Relaxed point defects in Ba3Si4S (I4/mcm)

Each is one defect in a periodic cell, named by the atoms that it adds and removes. Nearby atoms may have rearranged, and its site needn't be the most stable one. Unless it was free, the lattice is the bulk crystal's, which may come from another functional.

One interstitial H atom (Ba24HS8Si32, charge +1), relaxed in r2SCAN:
65
Lattice="8.6817 -8.6817 0 -8.6817 -8.6817 0 0 0 -12.5868" pbc="T T T"
Ba -1.557 -11.435 -12.566
Ba 2.774 -10.256 -12.566
Ba -1.573 -2.741 -12.578
Ba -5.932 -10.272 -12.493
Ba -2.725 -7.066 -12.52
Si -0.857 -13.89 -10.251
Si 0.88 -12.155 -10.263
Si 5.22 -9.523 -10.261
Si 0.88 -3.476 -10.257
Si -3.458 -9.527 -10.242
Si -5.201 -7.786 -10.229
Si 3.486 -7.791 -10.25
Si -0.852 -5.206 -10.249
Ba -0.008 -17.346 -9.448
Ba 4.357 -12.991 -9.449
Ba 0.04 -8.665 -9.443
Ba 4.357 -4.358 -9.443
Si 0.886 -13.886 -8.651
Si -0.846 -12.158 -8.64
Si -5.19 -9.526 -8.623
Si 3.494 -9.523 -8.633
Si -3.447 -7.787 -8.636
Si 5.228 -7.792 -8.642
Si 0.89 -5.209 -8.647
Si -0.85 -3.474 -8.637
Ba -2.687 -10.31 -6.376
Ba -1.574 -14.598 -6.29
S -4.327 -13.003 -6.295
Ba 1.603 -11.421 -6.32
Ba 5.94 -10.254 -6.326
S -8.659 -8.672 -6.295
S 0.009 -8.667 -6.295
Ba 2.773 -7.085 -6.297
Ba -5.957 -7.038 -6.347
Ba -1.547 -5.894 -6.32
S -4.323 -4.338 -6.295
Ba 1.583 -2.763 -6.341
H -4.309 -8.655 -5.041
Si 0.879 -13.864 -3.966
Si -0.855 -12.129 -3.953
Si 3.491 -9.546 -3.961
Si 5.217 -7.819 -3.971
Si 0.88 -5.182 -3.98
Si -0.857 -3.45 -3.97
Si -5.236 -9.592 -3.894
Si -3.406 -7.762 -3.885
Ba 0.083 -8.691 -3.153
Ba 4.372 -4.39 -3.154
Ba 4.34 -12.941 -3.148
Ba 8.631 -8.659 -3.149
Si -3.436 -9.57 -2.378
Si -5.213 -7.8 -2.373
Si -0.847 -5.181 -2.35
Si 0.895 -3.441 -2.37
Si -0.847 -13.863 -2.338
Si 0.887 -12.134 -2.346
Si 5.227 -9.545 -2.347
Si 3.497 -7.82 -2.337
Ba 1.591 -14.586 -0.005
S -4.325 -13 -0.008
S -8.657 -8.669 -0.007
S 0.005 -8.669 -0.009
Ba 5.942 -7.088 -0.008
Ba 1.602 -5.915 -0.022
S -4.326 -4.34 -0.009

One interstitial H atom (Ba24HS8Si32, charge -1), relaxed in r2SCAN:
65
Lattice="8.6817 -8.6817 0 -8.6817 -8.6817 0 0 0 -12.5868" pbc="T T T"
Si -0.854 -13.891 -10.261
Si 0.88 -12.159 -10.271
Si -3.458 -9.518 -10.278
Si 5.233 -9.53 -10.264
Si -5.19 -7.791 -10.267
Si 3.493 -7.798 -10.257
Si -0.865 -5.187 -10.292
Si 0.86 -3.46 -10.299
Ba -4.339 -13.011 -9.457
Ba -8.668 -8.686 -9.458
Ba -4.297 -4.335 -9.462
Ba 0.01 -8.646 -9.445
Si -3.45 -7.79 -8.651
Si 0.888 -5.207 -8.685
Si -0.845 -3.479 -8.651
Si 0.887 -13.889 -8.65
Si -0.848 -12.159 -8.641
Si -5.185 -9.522 -8.644
Si 3.501 -9.526 -8.635
Si 5.23 -7.797 -8.643
S 0.007 -17.329 -6.32
Ba -1.572 -14.591 -6.277
S -4.331 -13.007 -6.306
S 4.34 -13.003 -6.321
Ba 1.6 -11.418 -6.315
Ba 5.948 -10.257 -6.285
Ba -2.745 -10.241 -6.305
S 0.019 -8.666 -6.305
Ba -5.905 -7.092 -6.289
Ba 2.771 -7.076 -6.286
Ba 1.544 -2.754 -6.281
Ba -1.545 -5.861 -6.244
Si 0.936 -5.202 -4.127
Si 0.871 -13.856 -3.98
Si -0.867 -12.119 -3.958
Si -5.2 -9.55 -3.966
Si -3.454 -7.816 -3.975
Si 3.494 -9.55 -3.884
Si 5.227 -7.827 -3.894
Si -1.085 -3.237 -3.819
H 2.054 -6.291 -3.654
Ba 4.381 -12.97 -3.172
Ba 0.105 -8.629 -3.162
Ba 4.296 -4.394 -3.153
Ba -0.017 -0.018 -3.175
Si -0.787 -5.217 -2.499
Si 0.916 -3.479 -2.513
Si -0.859 -13.864 -2.356
Si 0.881 -12.131 -2.358
Si -3.444 -9.563 -2.375
Si 5.26 -9.585 -2.3
Si -5.18 -7.82 -2.35
Si 3.512 -7.829 -2.256
Ba -1.546 -2.767 -0.162
Ba -2.724 -7.09 -0.067
Ba 1.607 -14.599 -0.045
S -4.324 -13.015 -0.004
Ba -1.572 -11.429 -0.017
Ba -5.902 -10.266 -0.032
Ba 2.803 -10.255 -0.008
S -8.65 -8.677 -0.02
S 0.026 -8.678 -0.007
Ba 5.936 -7.108 -0.046
Ba 1.59 -5.902 -0.027
S -4.314 -4.348 -0.021

One interstitial H atom (Ba24HS8Si32, atomic moments summing to 0.3 μB), loosely relaxed in r2SCAN:
65
Lattice="8.6817 -8.6817 0 -8.6817 -8.6817 0 0 0 -12.5868" pbc="T T T"
Si -0.855 -13.887 -10.265
Si 0.881 -12.154 -10.277
Si -3.458 -9.524 -10.274
Si 5.222 -9.521 -10.273
Si -5.192 -7.791 -10.261
Si 3.486 -7.788 -10.274
Si -0.851 -5.208 -10.277
Si 0.882 -3.476 -10.289
Ba -4.332 -13.015 -9.459
Ba -8.661 -8.668 -9.457
Ba 0.017 -8.654 -9.46
Ba -4.317 -4.337 -9.462
Si 0.889 -13.886 -8.659
Si 3.49 -9.516 -8.652
Si -3.448 -7.795 -8.653
Si 5.225 -7.785 -8.663
Si 0.89 -5.204 -8.668
Si -0.845 -3.473 -8.661
Si -0.847 -12.154 -8.65
Si -5.185 -9.527 -8.646
S 0.013 -17.342 -6.316
Ba -1.569 -14.589 -6.305
S -4.334 -13.012 -6.305
S 4.351 -13.005 -6.317
Ba 1.598 -11.423 -6.338
Ba -2.742 -10.249 -6.326
Ba 5.934 -10.241 -6.327
S 0.024 -8.657 -6.305
Ba -5.903 -7.09 -6.312
Ba 2.779 -7.084 -6.32
Ba -1.561 -5.886 -6.277
Ba 1.574 -2.748 -6.302
Si 0.869 -13.853 -3.99
Si -0.861 -12.121 -3.968
Si -5.19 -9.551 -3.97
Si -3.452 -7.818 -3.98
Si 5.235 -7.827 -3.955
Si 0.917 -5.216 -4.035
Si 3.504 -9.556 -3.945
Si -1.061 -3.247 -3.854
H 1.959 -6.277 -3.394
Ba 0.04 -17.317 -3.172
Ba -4.32 -13.026 -3.164
Ba 4.314 -13.026 -3.17
Ba 0.052 -8.686 -3.164
Si -0.861 -5.166 -2.453
Si 0.869 -3.439 -2.459
Si -0.851 -13.859 -2.355
Si 0.883 -12.131 -2.361
Si -3.44 -9.557 -2.369
Si 5.331 -9.644 -2.419
Si 3.572 -7.889 -2.274
Si -5.174 -7.824 -2.347
Ba 1.597 -5.909 -0.055
Ba 1.603 -14.593 -0.024
S -4.328 -13.018 -0.025
Ba -1.566 -11.426 -0.002
Ba -5.9 -10.256 -0.013
Ba 2.792 -10.262 -0.01
S -8.656 -8.677 -0.023
S 0.027 -8.666 -0.026
Ba -2.734 -7.09 -0.043
Ba 5.95 -7.1 -0.038
S -4.315 -4.337 -0.023
Ba -1.562 -2.751 -0.017
